Relaxed point defects in ZrO2 (Pca21)

Each is one defect in a periodic cell, named by the atoms that it adds and removes. Nearby atoms may have rearranged, and its site needn't be the most stable one. Unless it was free, the lattice is the bulk crystal's, which may come from another functional.

Cr in place of one Zr atom (CrO64Zr31, charge +2), loosely relaxed in HSE06:
96
Lattice="10.5737 0 0 5.2868 -10.1458 0 5.2868 0 -10.1966" pbc="T T T"
Zr 16.03 -8.933 -10.153
Zr 13.391 -6.257 -10.16
Zr 15.991 -3.872 -10.194
Zr 18.538 -6.247 -10.095
Zr 8.134 -1.257 -10.109
Cr 10.91 -8.898 -10.024
O 20.304 -9.899 -9.226
O 14.779 -10.01 -8.897
O 12.011 -5.258 -8.877
O 17.285 -5.213 -8.884
O 9.368 -4.898 -8.899
O 14.645 -4.875 -8.897
O 6.871 -0.168 -8.858
O 12.16 -0.082 -8.873
O 11.318 -7.978 -8.573
O 11.37 -2.814 -8.482
O 16.618 -7.844 -8.417
O 8.701 -7.271 -8.396
O 13.968 -7.281 -8.385
O 6.067 -2.833 -8.42
O 8.736 -2.23 -8.374
O 14.005 -2.132 -8.404
Zr 5.204 -1.172 -7.68
Zr 13.155 -8.975 -7.619
Zr 18.309 -8.844 -7.558
Zr 10.409 -6.2 -7.596
Zr 15.675 -6.222 -7.595
Zr 7.78 -3.863 -7.607
Zr 13.069 -3.829 -7.634
Zr 10.496 -1.2 -7.596
O 9.164 -9.944 -6.495
O 14.45 -9.967 -6.36
O 9.147 -4.907 -6.367
O 6.519 -0.154 -6.363
O 6.485 -5.215 -6.348
O 11.767 -5.19 -6.34
O 14.398 -4.879 -6.348
O 11.786 -0.129 -6.296
O 12.446 -7.882 -5.937
O 9.821 -7.293 -5.88
O 7.204 -2.848 -5.854
O 12.475 -2.796 -5.887
O 4.57 -2.163 -5.875
O 9.854 -2.207 -5.862
O 7.172 -7.897 -5.817
O 15.116 -7.274 -5.826
Zr 10.734 -8.962 -5.108
Zr 13.351 -6.253 -5.083
Zr 8.099 -6.24 -5.074
Zr 5.431 -3.824 -5.097
Zr 8.096 -1.178 -5.091
Zr 13.386 -1.146 -5.098
Zr 15.999 -8.941 -5.033
Zr 10.744 -3.841 -5.041
O 9.346 -9.955 -3.853
O 14.639 -9.972 -3.843
O 6.703 -5.244 -3.813
O 12.027 -5.235 -3.786
O 9.368 -4.922 -3.82
O 14.65 -4.87 -3.82
O 6.701 -0.189 -3.818
O 12.003 -0.184 -3.693
O 11.286 -7.913 -3.351
O 8.689 -2.265 -3.361
O 3.365 -2.239 -3.362
O 6.007 -7.917 -3.257
O 8.625 -7.282 -3.275
O 13.969 -7.296 -3.293
O 6.016 -2.864 -3.301
O 11.304 -2.872 -3.264
Zr 5.137 -6.205 -2.656
Zr 13.011 -8.971 -2.563
Zr 7.774 -3.89 -2.56
Zr 5.072 -1.198 -2.555
Zr 7.737 -8.923 -2.479
Zr 10.405 -6.263 -2.54
Zr 13.048 -3.874 -2.52
Zr 10.332 -1.172 -2.502
O 8.827 -0.1 -1.454
O 8.988 -10.086 -1.273
O 9.112 -4.914 -1.262
O 6.46 -5.347 -1.247
O 11.741 -5.231 -1.234
O 3.838 -5.149 -1.244
O 6.319 -0.158 -1.229
O 6.189 -10.073 -1.072
O 12.548 -7.923 -0.758
O 9.837 -7.316 -0.777
O 7.183 -2.912 -0.786
O 1.888 -2.823 -0.772
O 4.516 -2.343 -0.812
O 9.821 -2.241 -0.751
O 7.26 -8.023 -0.577
O 4.732 -7.837 -0.608
Zr 5.45 -3.936 0.001
Zr 8.016 -1.248 -0.024
